Relaxed point defects in TiAl3 (Pm-3m)

Each is one defect in a periodic cell, named by the atoms that it adds and removes. Nearby atoms may have rearranged, and its site needn't be the most stable one. Unless it was free, the lattice is the bulk crystal's, which may come from another functional.

One interstitial H atom (Al6HTi2), relaxed in r2SCAN with the lattice free:
9
Lattice="-3.9833 -3.9833 0 0 3.9833 -3.9833 0 -3.9833 -3.9833" pbc="T T T"
Al -3.972 -2.017 -5.96
H -1.987 -2.017 -5.96
Al -1.987 -0.032 -5.96
Ti -3.979 -4.008 -3.968
Al -1.987 -2.017 -3.975
Ti -3.979 -0.025 -3.968
Al -1.987 1.967 -3.961
Al -1.987 -0.018 -1.976
Al -0.003 1.967 -1.976

One interstitial C atom (Al48CTi16), relaxed in r2SCAN with the lattice free:
65
Lattice="7.9321 7.9321 0 0 7.9321 7.9649 7.9321 -7.9321 0" pbc="T T T"
Ti 3.968 -3.957 0.013
Ti 7.935 -3.962 0.009
Al 5.946 -1.98 0.011
Al 9.923 -1.98 0.011
Ti 3.964 0.009 0.009
Ti 7.935 0.009 0.033
Ti 11.905 0.009 0.009
Al 5.946 1.997 0.011
Al 9.923 1.997 0.011
Ti 3.968 3.975 0.013
Ti 7.935 3.979 0.009
Al 7.935 -5.913 1.993
Al 7.935 -1.983 1.993
Al 2.013 0.009 1.993
Al 5.943 0.009 1.993
Al 9.926 0.009 1.993
Al 13.857 0.009 1.993
Al 3.952 1.998 1.993
Al 7.935 2 1.993
Al 11.917 1.998 1.993
Al 1.991 3.958 1.993
Al 5.945 3.991 1.993
Al 9.924 3.991 1.993
Al 13.878 3.958 1.993
Al 7.935 5.931 1.993
Al 3.985 5.952 1.993
Al 11.884 5.952 1.993
C 7.935 7.941 1.993
Ti 7.935 -3.962 3.976
Al 5.946 -1.98 3.975
Al 9.923 -1.98 3.975
Ti 3.964 0.009 3.976
Ti 7.935 0.009 3.953
Ti 11.905 0.009 3.976
Al 1.996 2.002 4.015
Al 5.946 1.997 3.975
Al 9.923 1.997 3.975
Ti 3.968 3.975 3.973
Ti 7.935 3.979 3.976
Ti 11.901 3.975 3.973
Al 5.941 5.948 4.015
Al 9.928 5.948 4.015
Al 5.941 9.934 4.015
Ti 7.935 7.941 4.083
Al 7.935 -1.983 5.944
Al 5.943 0.009 5.944
Al 9.926 0.009 5.944
Al 7.935 2 5.944
Al 3.968 1.989 5.975
Al 11.901 1.989 5.975
Al 1.983 3.975 5.975
Al 5.954 3.975 5.975
Al 9.915 3.975 5.975
Al 13.886 3.975 5.975
Al 7.935 5.949 6.007
Al 3.968 5.96 5.975
Al 11.901 5.96 5.975
Al 5.943 7.941 6.007
Al 9.926 7.941 6.007
Al 7.935 9.933 6.007
Ti 7.935 0.009 7.867
Al 5.941 2.002 7.935
Al 9.928 2.002 7.935
Al 1.996 5.948 7.935
Al 13.873 5.948 7.935

One interstitial F atom (Al48FTi16), relaxed in r2SCAN with the lattice free:
65
Lattice="7.9532 7.9532 -0.0135 7.9532 -0.0135 7.9532 0.0135 -7.9532 -7.9532" pbc="T T T"
F 1.12 -6.849 -6.852
Al 5.989 0.006 -5.977
Ti 0.012 -3.96 -3.963
Ti 3.985 -3.984 -3.987
Ti 7.967 -3.976 -3.979
Al 5.972 -1.997 -3.991
Al 9.964 -2.016 -3.955
Ti 3.993 -0.002 -3.979
Al 5.953 1.994 -3.955
Al 9.94 1.971 -3.966
Ti 7.948 -0.021 -3.923
Al 5.972 -3.988 -2
Al 9.964 -3.952 -2.019
Al 3.981 -1.997 -2
Al 7.97 -1.987 -1.99
Al 1.995 0.006 -1.983
Al 5.982 0.001 -1.99
Al 9.958 0 -1.98
Al 4.017 1.994 -2.019
Al 7.969 1.989 -1.98
Al 11.932 1.987 -1.997
Al 5.964 3.961 -2.008
Al 9.956 3.963 -1.997
Al 5.989 -5.974 0.003
Ti 3.993 -3.976 -0.005
Ti 7.948 -3.92 -0.024
Al 1.995 -1.98 0.003
Al 5.982 -1.987 -0.002
Al 9.958 -1.977 -0.003
Ti 4.049 -0.021 -0.024
Ti 7.965 -0.004 -0.007
Ti 11.953 -0.009 -0.012
Al 5.992 1.989 -0.003
Al 9.954 1.985 0.004
Ti 3.995 3.993 -0.007
Ti 7.96 3.984 -0.012
Al 5.953 -3.952 1.992
Al 9.94 -3.963 1.968
Al 4.017 -2.016 1.992
Al 7.969 -1.977 1.986
Al 11.932 -1.994 1.984
Al 5.992 0 1.986
Al 9.954 0.007 1.982
Al 4.006 1.971 1.968
Al 7.976 1.985 1.982
Al 11.94 1.981 1.978
Al 5.975 3.963 1.984
Al 9.95 3.971 1.978
Al 7.962 5.973 1.976
Al 15.742 2.079 2.076
Al 10.048 7.773 2.076
Al 5.964 -2.005 3.958
Al 9.956 -1.994 3.96
Ti 3.995 -0.004 3.99
Ti 7.96 -0.009 3.981
Al 5.975 1.987 3.96
Al 9.95 1.981 3.968
Ti 11.926 3.957 3.954
Al 11.917 5.948 5.945
Al 15.903 5.916 5.913
Al 13.885 7.933 5.913
Al 7.962 1.979 5.97
Al 10.048 2.079 7.77
Ti 15.752 7.783 7.78
Al 13.885 5.916 7.931

One interstitial O atom (Al48OTi16), relaxed in r2SCAN with the lattice free:
65
Lattice="7.9476 7.9476 -0.0153 7.9476 -0.0152 7.9476 0.0153 -7.9476 -7.9476" pbc="T T T"
O 1.108 -6.849 -6.847
Al 7.953 -1.987 -5.968
Al 5.969 -0.003 -5.968
Ti 3.971 -3.985 -3.984
Ti 7.959 -3.976 -3.974
Al 5.95 -2.006 -3.992
Al 9.941 -2.004 -3.968
Ti 3.981 0.002 -3.974
Ti 11.93 -0.008 -3.988
Al 5.952 1.984 -3.968
Ti 7.918 -0.038 -3.894
Al 9.926 1.969 -3.946
Al 7.953 -5.97 -1.986
Al 5.95 -3.993 -2.005
Al 9.941 -3.97 -2.003
Al 3.963 -2.006 -2.005
Al 7.953 -1.992 -1.991
Al 11.91 -2.009 -2.007
Al 1.987 -0.003 -1.986
Al 5.964 -0.003 -1.991
Al 9.941 -0.005 -1.979
Al 3.987 1.984 -2.003
Al 7.951 1.985 -1.979
Al 11.912 1.978 -1.997
Al 9.935 3.956 -1.997
Al 5.969 -5.97 -0.002
Ti 3.981 -3.976 0.004
Ti 11.93 -3.989 -0.006
Ti 7.918 -3.896 -0.037
Al 1.987 -1.987 -0.002
Al 5.964 -1.992 -0.002
Al 9.941 -1.98 -0.004
Ti 4.061 -0.038 -0.037
Ti 7.942 -0.014 -0.013
Ti 11.931 -0.016 -0.015
Al 5.976 1.985 -0.004
Al 9.933 1.976 0.002
Ti 7.94 3.975 -0.015
Al 5.952 -3.97 1.986
Al 9.926 -3.947 1.971
Al 3.987 -2.004 1.986
Al 7.951 -1.98 1.986
Al 11.912 -1.998 1.98
Al 5.976 -0.005 1.986
Al 9.933 0 1.978
Al 4.009 1.969 1.971
Al 7.957 1.976 1.978
Al 11.915 1.972 1.974
Al 15.789 2.023 2.024
Al 5.958 3.956 1.98
Al 9.929 3.959 1.974
Al 9.979 7.833 2.024
Al 13.895 5.939 3.94
Al 9.935 -1.998 3.957
Ti 7.94 -0.016 3.976
Al 5.958 1.978 3.957
Al 9.929 1.972 3.96
Ti 11.907 3.95 3.951
Ti 15.896 3.958 3.96
Al 13.895 3.938 5.94
Al 15.88 5.912 5.913
Al 13.868 7.923 5.913
Al 9.979 2.023 7.834
Ti 15.767 7.811 7.812
Al 13.868 5.912 7.924

One interstitial N atom (Al48NTi16), relaxed in r2SCAN with the lattice free:
65
Lattice="7.9242 7.9242 0 0 7.9242 7.9632 7.9242 -7.9242 0" pbc="T T T"
Ti 3.965 -3.953 0.011
Ti 7.927 -3.955 0.012
Al 5.94 -1.978 0.013
Al 9.914 -1.978 0.013
Ti 3.963 0.009 0.012
Ti 7.927 0.009 0.047
Ti 11.89 0.009 0.012
Al 5.94 1.996 0.013
Al 9.914 1.996 0.013
Ti 3.965 3.971 0.011
Ti 7.927 3.972 0.012
Al 7.927 -5.927 1.992
Al 5.944 -3.962 1.992
Al 3.955 -1.974 1.992
Al 7.927 -1.975 1.992
Al 1.991 0.009 1.992
Al 5.943 0.009 1.992
Al 9.911 0.009 1.992
Al 13.862 0.009 1.992
Al 3.955 1.991 1.992
Al 7.927 1.993 1.992
Al 11.898 1.991 1.992
Al 1.985 3.962 1.992
Al 5.944 3.98 1.992
Al 9.909 3.98 1.992
Al 7.927 5.944 1.992
Al 3.974 5.95 1.992
N 7.927 7.933 1.992
Ti 7.927 0.009 3.938
Ti 7.927 -3.955 3.973
Al 5.94 -1.978 3.972
Al 9.914 -1.978 3.972
Ti 3.963 0.009 3.973
Ti 11.89 0.009 3.973
Al 5.94 1.996 3.972
Al 9.914 1.996 3.972
Ti 3.965 3.971 3.974
Ti 7.927 3.972 3.973
Ti 11.889 3.971 3.974
Al 5.942 5.948 4.001
Al 9.911 5.948 4.001
Al 5.942 9.917 4.001
Al 9.911 9.917 4.001
Ti 7.927 7.933 4.107
Al 7.927 -1.977 5.941
Al 5.941 0.009 5.941
Al 9.912 0.009 5.941
Al 7.927 1.994 5.941
Al 3.965 1.986 5.974
Al 1.98 3.971 5.974
Al 5.949 3.971 5.974
Al 9.904 3.971 5.974
Al 7.927 5.948 6.007
Al 3.965 5.955 5.974
Al 11.889 5.955 5.974
Al 5.941 7.933 6.007
Al 9.912 7.933 6.007
Al 3.965 9.91 5.974
Al 7.927 9.918 6.007
Al 5.949 11.895 5.974
Ti 7.927 0.009 7.84
Al 5.942 1.993 7.946
Al 9.911 1.993 7.946
Al 1.987 5.948 7.946
Al 13.866 5.948 7.946

One interstitial Co atom (Al48CoTi16), relaxed in r2SCAN with the lattice free:
65
Lattice="-7.9607 -7.9607 0 0 7.9607 -7.9607 0 -7.9607 -7.9607" pbc="T T T"
Co -5.968 -5.971 -13.934
Ti -3.969 -3.972 -11.935
Al -1.988 -1.99 -11.945
Ti -0.006 -0.008 -11.935
Al -5.968 -5.971 -11.7
Al -7.958 -9.951 -9.954
Al -1.988 -3.981 -9.954
Al -3.979 -1.99 -9.954
Al -1.988 0.001 -9.954
Al -5.968 -7.975 -9.931
Al -3.963 -5.971 -9.931
Al -5.968 -3.966 -9.931
Al -0.012 1.99 -9.931
Al -5.968 -9.928 -7.978
Ti -7.956 -7.958 -7.961
Ti -3.98 -7.958 -7.961
Al -5.968 -5.971 -7.952
Al -2.01 -5.971 -7.978
Ti -7.956 -3.983 -7.961
Ti -3.98 -3.983 -7.961
Ti -0.006 -3.972 -7.972
Al -5.968 -2.013 -7.978
Al -1.988 -1.99 -7.963
Ti -3.969 -0.008 -7.972
Al -1.965 1.99 -7.978
Al -5.968 -11.697 -5.973
Al -3.963 -9.928 -5.973
Al -2.01 -7.975 -5.973
Al -5.968 -7.949 -5.973
Al -7.946 -5.971 -5.973
Al -3.99 -5.971 -5.973
Al -0.242 -5.971 -5.973
Al -5.968 -3.992 -5.973
Al -2.01 -3.966 -5.973
Al -3.963 -2.013 -5.973
Al -0.012 -1.968 -5.973
Al -5.968 -0.244 -5.973
Al -1.965 -0.015 -5.973
Al -3.734 1.99 -5.973
Al -1.965 3.995 -5.973
Al -0.012 5.948 -5.973
Al -5.968 -9.928 -3.969
Ti -7.956 -7.958 -3.986
Ti -3.98 -7.958 -3.986
Al -5.968 -5.971 -3.995
Al -2.01 -5.971 -3.969
Ti -7.956 -3.983 -3.986
Ti -3.98 -3.983 -3.986
Ti -0.006 -3.972 -3.975
Al -5.968 -2.013 -3.969
Al -1.988 -1.99 -3.984
Ti -3.969 -0.008 -3.975
Al -1.965 1.99 -3.969
Al -7.958 -9.951 -1.993
Al -5.968 -7.975 -2.015
Al -3.963 -5.971 -2.015
Al -5.968 -3.966 -2.015
Al -1.988 -3.981 -1.993
Al -3.979 -1.99 -1.993
Al -1.988 0.001 -1.993
Al -0.012 1.99 -2.015
Al -5.968 -5.97 -0.247
Ti -3.969 -3.972 -0.011
Al -1.988 -1.99 -0.002
Ti -0.006 -0.008 -0.011
